Relaxed structures: Y2CBr2

Shear strain was applied to Y2CBr2 between [11-20] and [0001]. The strain is the decrease of the right angle between them, in hundredths of a radian. Only the atoms relaxed in the strained cells.

Y2CBr2 (R-3m), relaxed in BEEF-vdW (VASP):
{"group": "R-3m", "cell": {"a": 3.778, "c": 30.332}, "sites": [["Br", "6c", 0, 0, 0.2255], ["C", "3a", 0, 0, 0], ["Y", "6c", 0, 0, 0.3772]]}

Y2CBr2 (R-3m), relaxed in r2SCAN+rVV10 (our DFT code):
{"group": "R-3m", "cell": {"a": 3.75, "c": 29.086}, "sites": [["Br", "6c", 0, 0, 0.2216], ["C", "3a", 0, 0, 0], ["Y", "6c", 0, 0, 0.3791]]}

Y2CBr2 (R-3m), relaxed in LDA (CP2K):
{"group": "R-3m", "cell": {"a": 3.679, "c": 28.374}, "sites": [["Br", "6c", 0, 0, 0.2205], ["C", "3a", 0, 0, 0], ["Y", "6c", 0, 0, 0.3797]]}

Y2CBr2 (R-3m), +1.2% shear strain between [11-20] and [0001], relaxed in HSE06+D3 (VASP):
{"group": "P-1", "cell": {"a": 3.74, "b": 3.74, "c": 10.083, "alpha": 89.66, "beta": 79.66, "gamma": 60.0}, "sites": [["Br", "2i", 0.4579, 0.7662, 0.328], ["C", "1a", 0, 0, 0], ["Y", "2i", 0.2481, 0.3739, 0.1341]]}

Y2CBr2 (R-3m), +1.2% shear strain between [11-20] and [0001], relaxed in rVV10 (our DFT code):
{"group": "P-1", "cell": {"a": 3.776, "b": 3.776, "c": 9.918, "alpha": 89.66, "beta": 79.37, "gamma": 60.0}, "sites": [["Br", "2i", 0.45, 0.7706, 0.3387], ["C", "1a", 0, 0, 0], ["Y", "2i", 0.2452, 0.3755, 0.1381]]}

Y2CBr2 (R-3m), +1.2% shear strain between [11-20] and [0001], relaxed in r2SCAN+D3(BJ) (our DFT code):
{"group": "P-1", "cell": {"a": 3.749, "b": 3.749, "c": 9.928, "alpha": 89.66, "beta": 79.46, "gamma": 60.0}, "sites": [["Br", "2i", 0.453, 0.769, 0.3345], ["C", "1a", 0, 0, 0], ["Y", "2i", 0.246, 0.375, 0.137]]}

Y2CBr2 (R-3m), +1.2% shear strain between [11-20] and [0001], relaxed in r2SCAN+rVV10 (our DFT code):
{"group": "P-1", "cell": {"a": 3.75, "b": 3.75, "c": 9.915, "alpha": 79.44, "beta": 89.66, "gamma": 60.0}, "sites": [["Br", "2i", 0.2307, 0.5475, 0.6648], ["C", "1a", 0, 0, 0], ["Y", "2i", 0.3752, 0.2457, 0.1373]]}

Y2CBr2 (R-3m), +2.4% shear strain between [11-20] and [0001], relaxed in HSE06+D3 (VASP):
{"group": "P-1", "cell": {"a": 3.74, "b": 3.74, "c": 10.062, "alpha": 89.33, "beta": 79.98, "gamma": 60.0}, "sites": [["Br", "2i", 0.4678, 0.7564, 0.328], ["C", "1a", 0, 0, 0], ["Y", "2i", 0.2522, 0.3698, 0.1341]]}

Y2CBr2 (R-3m), +2.4% shear strain between [11-20] and [0001], relaxed in rVV10 (our DFT code):
{"group": "P-1", "cell": {"a": 3.776, "b": 3.776, "c": 9.896, "alpha": 89.33, "beta": 79.69, "gamma": 60.0}, "sites": [["Br", "2i", 0.4593, 0.7617, 0.3386], ["C", "1a", 0, 0, 0], ["Y", "2i", 0.2491, 0.3716, 0.1381]]}

Y2CBr2 (R-3m), +2.4% shear strain between [11-20] and [0001], relaxed in r2SCAN+D3(BJ) (our DFT code):
{"group": "P-1", "cell": {"a": 3.749, "b": 3.749, "c": 9.907, "alpha": 89.33, "beta": 79.78, "gamma": 60.0}, "sites": [["Br", "2i", 0.4625, 0.7599, 0.3344], ["C", "1a", 0, 0, 0], ["Y", "2i", 0.25, 0.3711, 0.137]]}

Y2CBr2 (R-3m), +2.4% shear strain between [11-20] and [0001], relaxed in r2SCAN+rVV10 (our DFT code):
{"group": "P-1", "cell": {"a": 3.75, "b": 3.75, "c": 9.894, "alpha": 79.76, "beta": 89.33, "gamma": 60.0}, "sites": [["Br", "2i", 0.2398, 0.5381, 0.6649], ["C", "1a", 0, 0, 0], ["Y", "2i", 0.3713, 0.2497, 0.1373]]}

Y2CBr2 (R-3m), +2.4% shear strain between [11-20] and [0001], relaxed in LDA (CP2K):
{"group": "P-1", "cell": {"a": 3.679, "b": 3.679, "c": 9.651, "alpha": 79.7, "beta": 89.33, "gamma": 60.0}, "sites": [["Br", "2i", 0.2389, 0.54, 0.6617], ["C", "1a", 0, 0, 0], ["Y", "2i", 0.3718, 0.2487, 0.139]]}

Y2CBr2 (R-3m), +3.6% shear strain between [11-20] and [0001], relaxed in HSE06+D3 (VASP):
{"group": "P-1", "cell": {"a": 3.74, "b": 3.74, "c": 10.041, "alpha": 88.99, "beta": 80.3, "gamma": 60.01}, "sites": [["Br", "2i", 0.4778, 0.7467, 0.3281], ["C", "1a", 0, 0, 0], ["Y", "2i", 0.2563, 0.3657, 0.1341]]}

Y2CBr2 (R-3m), +3.6% shear strain between [11-20] and [0001], relaxed in rVV10 (our DFT code):
{"group": "P-1", "cell": {"a": 3.777, "b": 3.777, "c": 9.875, "alpha": 88.99, "beta": 80.0, "gamma": 60.01}, "sites": [["Br", "2i", 0.4689, 0.7529, 0.3385], ["C", "1a", 0, 0, 0], ["Y", "2i", 0.2532, 0.3678, 0.1381]]}

Y2CBr2 (R-3m), +3.6% shear strain between [11-20] and [0001], relaxed in r2SCAN+D3(BJ) (our DFT code):
{"group": "P-1", "cell": {"a": 3.749, "b": 3.749, "c": 9.886, "alpha": 88.99, "beta": 80.1, "gamma": 60.01}, "sites": [["Br", "2i", 0.4722, 0.7507, 0.3344], ["C", "1a", 0, 0, 0], ["Y", "2i", 0.2541, 0.3672, 0.137]]}

Y2CBr2 (R-3m), +3.6% shear strain between [11-20] and [0001], relaxed in BEEF-vdW (VASP):
{"group": "P-1", "cell": {"a": 3.778, "b": 3.778, "c": 10.277, "alpha": 88.99, "beta": 80.44, "gamma": 60.01}, "sites": [["Br", "2i", 0.4806, 0.7455, 0.3236], ["C", "1a", 0, 0, 0], ["Y", "2i", 0.2578, 0.365, 0.1318]]}

Y2CBr2 (R-3m), +3.6% shear strain between [11-20] and [0001], relaxed in r2SCAN+rVV10 (our DFT code):
{"group": "P-1", "cell": {"a": 3.75, "b": 3.75, "c": 9.872, "alpha": 80.08, "beta": 88.99, "gamma": 60.01}, "sites": [["Br", "2i", 0.2487, 0.5285, 0.6649], ["C", "1a", 0, 0, 0], ["Y", "2i", 0.3674, 0.2538, 0.1373]]}

Y2CBr2 (R-3m), +3.6% shear strain between [11-20] and [0001], relaxed in LDA (CP2K):
{"group": "P-1", "cell": {"a": 3.679, "b": 3.679, "c": 9.63, "alpha": 80.02, "beta": 88.99, "gamma": 60.01}, "sites": [["Br", "2i", 0.248, 0.5303, 0.6618], ["C", "1a", 0, 0, 0], ["Y", "2i", 0.3679, 0.2528, 0.1389]]}
